Relaxed crystal structures

In2GeSe (I-42d), relaxed in r2SCAN:
{"group": "I-42d", "cell": {"a": 6.153, "c": 12.506}, "sites": [["In", "8d", 0.228, 0.25, 0.125], ["Ge", "4a", 0, 0, 0], ["Se", "4b", 0, 0, 0.5]]}
